Relaxed point defects in Rb3TaTe3Se (R3m)

Each is one defect in a periodic cell, named by the atoms that it adds and removes. Nearby atoms may have rearranged, and its site needn't be the most stable one. Unless it was free, the lattice is the bulk crystal's, which may come from another functional.

Rb in place of one Te atom (Rb19Se6Ta6Te17, charge +2, atomic moments summing to 0.6 μB), relaxed in r2SCAN+rVV10:
48
Lattice="-12.403 0 0 -6.2015 10.7413 0 0 0 -14.5173" pbc="T T T"
Rb -12.688 3.367 -14.494
Rb -9.303 9.378 -14.494
Te -10.465 6.075 -13.174
Te -14.861 6.067 -13.067
Te -12.766 9.811 -13.087
Se -6.342 3.653 -12.557
Rb -6.554 6.901 -12.358
Rb -9.204 2.103 -12.345
Ta -12.633 7.284 -12.316
Rb -3.534 2.12 -11.993
Te -8.618 9.494 -10.871
Te -12.466 2.765 -10.846
Rb -15.78 9.023 -10.773
Ta -0.469 0.3 -10.116
Se -12.646 7.304 -9.938
Rb -15.066 5.147 -9.552
Rb -9.668 5.522 -9.566
Rb -11.97 10.478 -9.588
Te -8.25 2.182 -8.566
Te -6.064 6.021 -8.606
Te -3.874 2.239 -8.216
Se -18.108 10.453 -8.079
Ta -6.125 3.523 -7.694
Rb -12.254 3.058 -7.097
Rb -8.729 9.005 -7.132
Rb -15.359 8.996 -7.043
Te -14.342 5.795 -6.005
Te -12.089 9.55 -5.979
Te -10.042 5.779 -5.841
Se -6.239 3.61 -5.346
Ta -12.222 7.069 -5.1
Rb -9.143 2.112 -4.889
Rb -6.306 6.878 -4.918
Rb -3.457 1.916 -4.705
Te -16.616 9.629 -3.851
Te -12.515 2.544 -3.448
Te -8.435 9.499 -3.447
Ta -0.062 0.028 -2.678
Se -12.405 7.148 -2.733
Rb -15.187 5.303 -2.551
Rb -12.288 10.479 -2.513
Rb -9.513 5.563 -2.243
Te -8.3 2.298 -1.291
Te -6.073 6.039 -1.291
Te -3.959 2.262 -1.015
Rb -15.562 8.892 -0.656
Ta -6.173 3.564 -0.399
Se -18.467 10.658 -0.3

Ta in place of one Se atom (Rb18Se5Ta7Te18, charge +1, atomic moments summing to 1.2 μB), loosely relaxed in r2SCAN+rVV10:
48
Lattice="-12.403 0 0 -6.2015 10.7413 0 0 0 -14.5173" pbc="T T T"
Te -14.563 5.916 -13.189
Te -10.252 5.914 -13.193
Te -12.397 9.657 -13.194
Se -6.199 3.582 -12.464
Ta -12.406 7.165 -12.338
Rb -9.105 1.902 -12.109
Rb -3.299 1.895 -12.107
Rb -6.184 6.943 -12.108
Te -12.4 2.392 -10.68
Te -16.528 9.538 -10.687
Te -8.26 9.526 -10.688
Se -12.408 7.161 -9.955
Rb -15.294 5.48 -9.675
Rb -9.509 5.499 -9.686
Rb -12.413 10.501 -9.673
Ta -18.598 10.737 -9.64
Te -8.393 2.324 -8.407
Te -4.027 2.317 -8.406
Te -6.2 6.11 -8.409
Ta -6.208 3.587 -7.629
Rb -12.382 3.645 -7.458
Rb -15.466 8.911 -7.454
Rb -9.353 8.92 -7.458
Ta -0.005 0.007 -5.869
Te -14.557 5.905 -5.806
Te -10.227 5.914 -5.794
Te -12.405 9.652 -5.813
Se -6.21 3.59 -5.27
Ta -12.397 7.158 -4.953
Rb -8.952 2.006 -4.832
Rb -3.47 2.009 -4.838
Rb -6.213 6.759 -4.832
Te -12.418 2.374 -4.133
Te -16.557 9.566 -4.137
Te -8.265 9.575 -4.138
Ta -0.006 0.005 -2.961
Se -12.402 7.163 -2.576
Rb -15.277 5.495 -2.332
Rb -9.531 5.493 -2.318
Rb -12.393 10.485 -2.336
Te -8.384 2.313 -1.109
Te -4.012 2.318 -1.115
Te -6.2 6.095 -1.112
Se -6.207 10.738 -0.538
Ta -6.198 3.573 -0.303
Rb -15.743 9.095 -0.165
Rb -12.412 3.299 -0.124
Rb -9.068 9.086 -0.139

Ta in place of one Se atom (Rb18Se5Ta7Te18, charge -1), loosely relaxed in r2SCAN+rVV10:
48
Lattice="-12.403 0 0 -6.2015 10.7413 0 0 0 -14.5173" pbc="T T T"
Te -14.586 5.926 -13.256
Te -10.25 5.921 -13.264
Te -12.419 9.668 -13.252
Se -6.189 3.582 -12.382
Ta -12.415 7.167 -12.42
Rb -9.22 1.832 -12.052
Rb -3.172 1.827 -12.056
Rb -6.179 7.087 -12.068
Te -12.397 2.338 -10.41
Te -16.562 9.574 -10.419
Te -8.209 9.566 -10.426
Se -12.416 7.159 -10.045
Rb -15.294 5.489 -9.715
Rb -9.525 5.513 -9.734
Rb -12.422 10.493 -9.709
Ta -18.593 10.737 -9.061
Te -8.383 2.344 -8.479
Te -4.054 2.329 -8.479
Te -6.209 6.089 -8.487
Ta -6.214 3.589 -7.676
Rb -12.372 3.705 -7.384
Rb -15.386 8.875 -7.393
Rb -9.401 8.89 -7.398
Te -14.549 5.898 -5.793
Te -10.218 5.915 -5.788
Te -12.39 9.653 -5.793
Ta -18.597 10.731 -5.841
Se -6.219 3.592 -5.296
Rb -8.993 1.973 -4.977
Rb -3.441 1.985 -4.979
Rb -6.21 6.805 -4.984
Ta -12.391 7.156 -4.944
Te -12.42 2.404 -4.209
Te -16.5 9.525 -4.197
Te -8.3 9.551 -4.198
Ta -18.598 10.734 -3.074
Se -12.394 7.156 -2.56
Rb -15.322 5.477 -2.388
Rb -9.478 5.462 -2.383
Rb -12.417 10.53 -2.39
Te -8.378 2.317 -1.069
Te -4.024 2.316 -1.083
Te -6.199 6.088 -1.086
Se -6.21 10.735 -0.604
Rb -9.06 9.109 -0.254
Rb -12.417 3.275 -0.218
Ta -6.198 3.576 -0.23
Rb -15.766 9.11 -0.248
